Relaxed structures from a DFT study of an N vacancy near the interface of SiO2 on GaN(1-100)

They can include metastable forms and reference structures, such as a clean host or a free molecule. Learned potentials proposed many of the starting structures, and made any amorphous part.

A periodic cell (Ga160H8N159O140Si70, charge +1), relaxed in HSE06:
537
Lattice="12.7344 10.3688 0 -12.7344 10.3688 0 -0.7418 0.9081 25.2844" pbc="T T T"
N -1.836 4.716 0.42
N -1.832 15.09 0.431
Ga -1.836 2.74 0.596
Ga -1.793 7.962 0.641
Ga 1.394 8.065 0.616
N -1.872 9.926 0.642
N 10.851 9.892 0.649
N -11.26 10.059 0.596
N 1.47 10.051 0.62
Ga -1.777 13.133 0.625
N 4.583 15.228 0.63
Ga 1.392 18.43 0.601
Ga 1.377 2.818 0.702
N -5.014 4.625 0.698
N 1.397 4.766 0.684
N 4.569 4.855 0.661
Ga -4.977 8.046 0.665
Ga 7.737 8.018 0.686
Ga -4.971 12.922 0.659
Ga 1.421 13.179 0.697
N -5.037 14.878 0.697
N 1.402 15.132 0.675
Ga -1.809 18.304 0.651
Ga -8.183 8.067 0.798
Ga 4.561 8.06 0.804
N 4.625 10.014 0.824
N -8.103 10.053 0.824
Ga -8.24 13.317 0.814
Ga 4.601 13.263 0.8
N -5.021 10.023 0.942
N 7.697 9.986 0.894
Ga 7.734 13.078 0.932
Ga -0.221 0.245 1.498
Ga -3.392 5.38 1.541
Ga -0.258 5.444 1.477
Ga -0.197 10.627 1.515
Ga -3.405 15.708 1.54
Ga -0.241 15.81 1.481
N -0.23 2.196 1.581
Ga -6.554 5.445 1.647
Ga 2.952 5.512 1.618
N -3.387 7.336 1.613
N -0.185 7.397 1.591
N -0.197 12.575 1.602
Ga 2.976 15.862 1.595
N -3.403 17.665 1.615
N -0.183 17.762 1.583
Ga 6.188 5.417 1.653
N -6.56 7.404 1.669
N 2.926 7.44 1.674
N 6.167 7.355 1.685
Ga -3.349 10.592 1.75
Ga 9.343 10.587 1.718
Ga -9.76 10.655 1.702
Ga 2.998 10.663 1.698
N -3.339 12.533 1.674
N 9.402 12.532 1.722
N -9.761 12.61 1.702
N 2.996 12.615 1.689
N 2.925 17.812 1.667
Ga 6.151 10.645 1.829
N 6.119 12.585 1.827
Ga -6.588 10.563 1.865
O -6.644 12.561 1.852
Ga -0.23 2.833 3.422
N -3.383 4.787 3.412
N -0.228 4.796 3.351
N 2.97 4.819 3.441
Ga -0.2 8.019 3.43
N -0.201 9.983 3.383
Ga -0.214 13.206 3.434
N -3.388 15.144 3.41
N -0.226 15.168 3.353
N 2.974 15.193 3.433
Ga -0.204 18.383 3.423
N -0.205 20.348 3.372
Ga -3.364 2.831 3.517
Ga 2.954 2.87 3.525
Ga -9.793 8.029 3.504
Ga -6.57 7.992 3.527
Ga -3.377 7.973 3.463
Ga 2.946 8.04 3.507
Ga 6.163 8.005 3.521
Ga 9.347 7.97 3.456
N -3.371 9.934 3.536
N 9.35 9.93 3.516
N -9.768 9.991 3.5
N 2.973 9.993 3.503
Ga -3.369 13.198 3.479
Ga 2.974 13.234 3.508
N -6.58 15.153 3.481
N 6.157 15.187 3.486
N -6.588 9.961 3.63
N 6.151 9.953 3.6
Ga -6.573 13.235 3.648
Ga 6.154 13.232 3.601
Ga -1.788 5.426 4.349
Ga 1.347 5.44 4.349
Ga -1.789 15.794 4.344
Ga 1.356 15.806 4.344
N -1.776 2.186 4.408
N 1.353 2.211 4.382
Ga -4.961 5.426 4.39
Ga 4.547 5.451 4.403
N -8.191 7.397 4.419
N -4.966 7.375 4.417
N -1.774 7.376 4.387
N 1.36 7.389 4.411
N 4.546 7.39 4.419
N 7.762 7.364 4.415
Ga -11.388 10.622 4.377
Ga -1.76 10.601 4.393
Ga 1.361 10.628 4.378
Ga 7.771 10.602 4.449
Ga 10.959 10.595 4.378
N -8.189 12.574 4.437
N -4.959 12.552 4.418
N -1.785 12.559 4.393
N 1.365 12.584 4.385
N 7.776 12.563 4.442
Ga -4.958 15.794 4.389
Ga 4.551 15.816 4.402
N -1.78 17.743 4.379
N 1.357 17.758 4.409
Ga -8.206 10.617 4.473
Ga -4.949 10.592 4.464
Ga 4.548 10.626 4.458
N 4.545 12.581 4.455
Ga -1.795 2.832 6.237
Ga 1.359 2.84 6.225
N -4.97 4.79 6.227
N -1.796 4.789 6.197
N 1.365 4.795 6.192
N 4.562 4.796 6.232
Ga -1.776 8.011 6.235
N -11.367 9.977 6.211
N -1.779 9.967 6.226
N 1.372 9.979 6.214
N 10.951 9.965 6.216
Ga -1.796 13.203 6.228
Ga 1.367 13.21 6.224
N -4.972 15.152 6.222
N -1.798 15.159 6.192
N 1.365 15.167 6.191
N 4.561 15.171 6.235
Ga -1.78 18.38 6.229
Ga -8.187 8.018 6.269
Ga -4.972 8.009 6.262
Ga 1.373 8.023 6.253
Ga 4.55 8.022 6.267
Ga 7.76 8.012 6.255
N -8.19 9.971 6.277
N -4.972 9.964 6.277
N 4.549 9.972 6.27
N 7.76 9.964 6.268
Ga -8.18 13.213 6.275
Ga -4.962 13.2 6.266
Ga 4.556 13.215 6.274
Ga 7.768 13.203 6.269
Ga 1.37 18.389 6.251
Ga -0.217 5.429 7.149
Ga 2.953 5.436 7.138
N -9.781 12.566 7.138
N -0.217 12.565 7.147
N 2.954 12.568 7.145
Ga -0.218 15.798 7.145
Ga 2.952 15.804 7.138
N -3.369 17.742 7.149
N -0.216 2.193 7.152
Ga -3.376 5.422 7.154
N -6.584 7.381 7.163
N -3.366 7.375 7.154
N -0.197 7.381 7.2
N 2.956 7.387 7.196
N 6.151 7.378 7.161
Ga -9.79 10.61 7.167
Ga -6.582 10.606 7.165
Ga -3.366 10.604 7.162
Ga -0.202 10.608 7.161
Ga 2.952 10.613 7.163
Ga 6.154 10.61 7.16
Ga 9.364 10.606 7.155
N -6.569 12.565 7.151
N -3.378 12.562 7.171
N 6.165 12.568 7.16
N 9.357 12.563 7.178
Ga -6.567 15.798 7.151
Ga -3.376 15.791 7.151
Ga 6.167 15.797 7.151
N -0.201 17.75 7.196
N 2.953 17.757 7.196
Ga -0.209 20.974 7.157
Ga -0.224 2.835 8.981
N -3.38 4.784 8.993
N -0.219 4.793 8.987
N 2.956 4.794 8.966
Ga -6.591 8.014 9.006
Ga -3.362 8.014 8.989
Ga 6.145 8.015 9.004
N -9.78 9.97 8.989
N -6.589 9.965 8.981
N -3.38 9.971 8.988
N -0.203 9.965 8.988
N 2.957 9.97 8.987
N 6.147 9.965 8.978
N 9.355 9.971 8.983
Ga -9.773 13.205 8.968
Ga -6.567 13.208 8.989
Ga -3.391 13.202 9.017
Ga -0.224 13.205 8.977
Ga 2.962 13.205 8.97
Ga 6.167 13.209 8.992
Ga 9.344 13.202 9.02
N -6.562 15.161 8.985
N -3.381 15.152 8.989
N -0.222 15.162 8.984
N 2.955 15.164 8.966
N 6.172 15.163 8.987
Ga -3.363 18.384 8.984
N -0.205 20.333 8.985
Ga -0.178 8.017 9.057
Ga 2.958 8.025 9.057
Ga -0.181 18.384 9.054
Ga 2.955 18.392 9.057
N -1.8 2.199 9.936
N 1.37 2.177 9.854
Ga -4.965 5.405 9.934
Ga -1.803 5.412 9.949
Ga 4.56 5.439 9.873
Ga 1.371 5.454 9.906
N -4.969 7.358 9.856
N -1.78 7.367 9.948
N 7.766 7.357 9.854
Ga -11.357 10.579 9.936
Ga -8.184 10.591 9.907
Ga -4.996 10.622 9.874
Ga -1.787 10.607 9.909
Ga 1.38 10.58 9.935
Ga 4.553 10.592 9.905
Ga 7.739 10.622 9.87
Ga 10.946 10.607 9.907
N 1.368 12.546 9.855
N -8.166 12.553 9.859
N -4.993 12.579 9.944
N -1.801 12.568 9.933
N 4.567 12.553 9.862
N 7.742 12.579 9.947
Ga -4.964 15.773 9.935
Ga -1.805 15.78 9.948
Ga 1.369 15.821 9.903
Ga 4.559 15.807 9.872
N -1.782 17.734 9.945
N -8.185 7.389 9.974
N 4.552 7.389 9.973
N 1.402 7.399 10.074
N 1.399 17.767 10.072
Ga 1.376 2.869 11.634
Ga -4.963 8.032 11.643
Ga 7.774 8.031 11.641
Ga 1.374 13.235 11.635
N 1.362 4.832 11.713
N 4.563 4.8 11.673
N -8.203 9.955 11.722
N -5.014 9.977 11.668
N -1.786 9.951 11.72
N 4.534 9.956 11.72
N 7.723 9.976 11.665
N 10.949 9.95 11.719
Ga -8.179 13.212 11.663
Ga 4.554 13.21 11.664
N 1.36 15.198 11.709
N 4.562 15.167 11.671
Ga -1.792 2.846 11.775
N -4.947 4.774 11.792
N -1.827 4.795 11.798
Ga -8.161 8.02 11.844
Ga -1.776 8.003 11.772
Ga 4.577 8.022 11.841
N -11.35 9.928 11.755
N 1.385 9.93 11.755
Ga -5.021 13.2 11.811
Ga -1.794 13.215 11.773
Ga 7.714 13.2 11.811
N -4.945 15.142 11.794
N -1.829 15.162 11.798
Ga -1.777 18.37 11.77
Ga 1.412 8.011 12.014
Ga 1.41 18.378 12.013
N -9.785 12.593 12.51
N 2.949 12.59 12.511
N -0.163 2.143 12.607
N -6.486 7.329 12.604
N 6.252 7.329 12.601
N -3.414 7.42 12.643
Ga -3.409 10.578 12.588
Ga 9.326 10.579 12.585
N -3.396 12.511 12.632
N -0.167 12.513 12.61
N 9.339 12.512 12.633
Ga -6.587 15.742 12.649
Ga 6.146 15.742 12.647
Ga 2.983 15.772 12.646
N -3.414 17.787 12.643
Ga -0.213 5.367 12.747
Ga 2.986 5.41 12.651
Ga -6.601 10.541 12.663
Ga -0.202 10.544 12.689
Ga 6.136 10.542 12.659
Ga -9.774 10.612 12.713
Ga 2.962 10.611 12.712
N -6.642 12.505 12.721
N 6.093 12.505 12.72
Ga -0.213 15.734 12.743
Ga -0.203 20.91 12.69
Ga -3.392 5.44 12.805
Ga -3.391 15.806 12.815
N -0.241 7.322 12.905
N -0.244 17.688 12.9
N 3.104 7.369 13.097
N 3.099 17.729 13.096
H -3.366 12.783 13.615
H 9.367 12.782 13.617
O 2.883 4.442 14.146
O 2.883 14.807 14.143
Si 0.039 2.757 14.238
O -0.187 4.335 14.243
Si -6.365 7.961 14.25
Si 6.375 7.962 14.246
Si -3.519 8.177 14.249
O -6.644 9.53 14.181
O 6.096 9.53 14.177
O -3.577 9.77 14.181
O 9.159 9.771 14.179
H -9.848 10.278 14.194
H 2.889 10.27 14.193
Si 0.037 13.13 14.24
Si -9.842 13.227 14.153
Si 2.892 13.223 14.154
O -0.181 14.709 14.242
O -6.744 14.769 14.174
O 5.983 14.77 14.172
Si -3.519 18.548 14.247
O -0.231 9.614 14.261
Si -6.981 13.202 14.328
Si 5.753 13.202 14.326
O -0.224 19.974 14.26
Si -0.587 8.078 14.511
Si -0.588 18.439 14.508
O -3.274 5.046 14.582
O -3.265 15.403 14.593
O 1.508 2.296 14.773
O -8.466 12.717 14.808
O 1.506 12.663 14.772
O 4.27 12.713 14.808
O -7.528 7.073 14.936
O 5.213 7.073 14.932
Si 3.64 7.485 14.878
O -4.908 7.599 14.881
O 7.83 7.598 14.88
O -2.131 7.754 14.93
Si 3.628 17.835 14.877
O -2.132 18.123 14.93
O -1.077 1.921 15.049
O -1.085 12.312 15.06
O 6.659 12.529 15.445
O -6.087 12.523 15.453
O -9.066 8.899 15.674
O 3.701 8.911 15.688
O 2.85 6.45 15.826
O 0.16 7.394 15.758
O 2.848 16.799 15.834
O 0.15 17.74 15.753
Si -3.379 4.717 16.15
Si -3.37 15.086 16.166
O -4.843 4.153 16.497
O -4.825 14.495 16.503
Si -1.377 2.295 16.587
O -2.366 3.535 16.573
Si -1.36 12.676 16.606
O -2.323 13.941 16.619
Si -5.475 13.078 16.833
Si 7.256 13.097 16.828
O -3.115 5.868 17.249
O -4.506 11.854 17.16
O 8.224 11.876 17.171
O 0.013 2.726 17.27
Si -8.858 9.142 17.278
Si 3.908 9.149 17.295
O 0.048 13.054 17.284
O -3.158 16.256 17.26
Si 0.102 7.578 17.378
O -1.972 11.414 17.399
O 10.757 11.404 17.391
Si 0.083 17.932 17.372
Si 2.792 6.406 17.455
Si 2.771 16.762 17.463
O 0.409 9.148 17.609
O 0.389 19.505 17.583
O -9.955 10.274 17.652
O 2.801 10.272 17.666
O 1.253 6.573 17.918
O 1.23 16.928 17.918
O -9.128 7.69 17.958
O 3.645 7.686 17.957
O -7.464 9.601 17.985
O 5.288 9.62 18.022
O 3.422 5.081 18.126
O -6.433 13.353 18.091
O 6.288 13.376 18.074
O -1.245 7.276 18.19
Si -3.378 11.451 18.195
Si 9.357 11.471 18.2
O 3.401 15.447 18.15
O -1.261 17.634 18.193
Si -11.311 9.968 18.482
Si 1.458 9.959 18.511
Si -2.612 6.539 18.621
Si -2.639 16.918 18.631
Si 0.437 2.493 18.807
O -3.7 10.025 18.797
O 9.025 10.057 18.825
Si 0.445 12.841 18.833
O 1.686 3.409 19.096
O -3.792 7.514 19.127
O -11.948 11.314 19.052
O 0.834 11.305 19.104
O 1.648 13.809 19.153
O -3.799 17.91 19.152
Si 3.104 4.052 19.341
O -3.319 12.6 19.335
O 9.446 12.637 19.32
O 4.159 13.189 19.407
Si 3.101 14.393 19.351
Si -6.971 12.926 19.541
Si 5.745 12.957 19.524
O -8.541 13.253 19.484
Si -7.114 9.833 19.574
Si 5.634 9.881 19.61
O 1.878 8.957 19.688
O 1.824 19.369 19.687
O -0.75 2.948 19.783
Si -4.188 8.899 19.823
O -6.702 11.372 19.802
O 6.072 11.417 19.821
O -0.779 13.283 19.769
O -2.298 5.615 19.938
Si 8.552 8.929 19.856
O -2.343 15.977 19.943
O -5.802 8.974 20.021
O 6.938 9.01 20.071
Si -2.118 2.415 20.429
Si -2.138 12.758 20.431
O -8.424 9.566 20.507
O 4.309 9.645 20.536
O 6.393 13.81 20.748
O 3.038 4.785 20.773
Si -9.82 8.791 20.836
O -6.266 13.698 20.79
O 3.132 15.068 20.81
Si 2.946 8.813 20.872
O 3.307 17.621 20.941
O 3.462 7.312 21.041
O -1.85 11.282 20.985
O 10.894 11.302 20.968
O -4.562 5.344 21.169
O -3.338 9.098 21.205
O 9.43 9.118 21.223
O -4.583 15.677 21.242
O 5.485 16.213 21.225
Si -2.963 5.094 21.327
Si -2.972 15.445 21.341
O -7.268 16.043 21.361
O -2.629 3.516 21.488
O -2.64 13.865 21.488
Si 6.695 15.178 21.544
Si 3.888 16.271 21.529
Si 3.866 5.879 21.579
Si -6.019 15.049 21.621
O -0.718 9.001 21.828
Si -2.067 9.916 21.807
O -0.662 19.391 21.779
Si -2.016 20.301 21.796
O -10.655 9.201 22.149
O 2.032 9.195 22.142
O -2.385 5.775 22.716
O -2.382 16.13 22.722
Si 0.561 9.308 22.81
Si 0.596 19.694 22.786
O 3.422 5.755 23.148
O -12.388 10.912 23.12
O 3.512 16.173 23.114
O 0.265 10.883 23.169
O 6.701 15.079 23.172
O -2.355 10.433 23.309
O 10.543 10.438 23.316
O -5.954 14.866 23.27
O 8.216 11.045 23.831
O -10.07 11.385 23.849
O 5.425 11.084 23.887
O -7.237 11.29 23.924
O 2.618 11.268 23.851
O -4.538 11.481 23.897
O -4.454 6.635 23.963
O -4.474 16.927 23.964
Si -2.849 6.479 24.106
O 5.625 6.712 24.089
Si -2.859 16.831 24.109
O 0.558 18.833 24.148
O -7.087 6.86 24.152
O 0.57 8.44 24.169
Si -5.826 5.88 24.254
Si 9.747 11.409 24.29
Si -2.951 11.513 24.306
Si -11.628 11.703 24.266
Si 1.091 11.673 24.279
Si -5.827 16.153 24.267
O -2.64 2.601 24.377
O 0.801 2.894 24.382
Si 4.033 6.6 24.371
O -2.275 7.933 24.376
H -5.641 8.833 24.427
O -2.477 13.038 24.38
O 0.801 13.236 24.383
Si 4.055 17.012 24.367
O -2.323 18.298 24.367
O -9.246 8.123 24.514
O 3.524 8.092 24.522
H 6.992 8.697 24.459
Si 6.86 11.546 24.538
Si 4.025 11.677 24.499
Si -8.68 11.758 24.529
O 4.07 13.269 24.549
O -8.554 13.353 24.618
Si -5.883 11.808 24.698
O 6.955 13.117 24.657
H 0.688 6.008 25.003
H 0.69 16.371 24.993
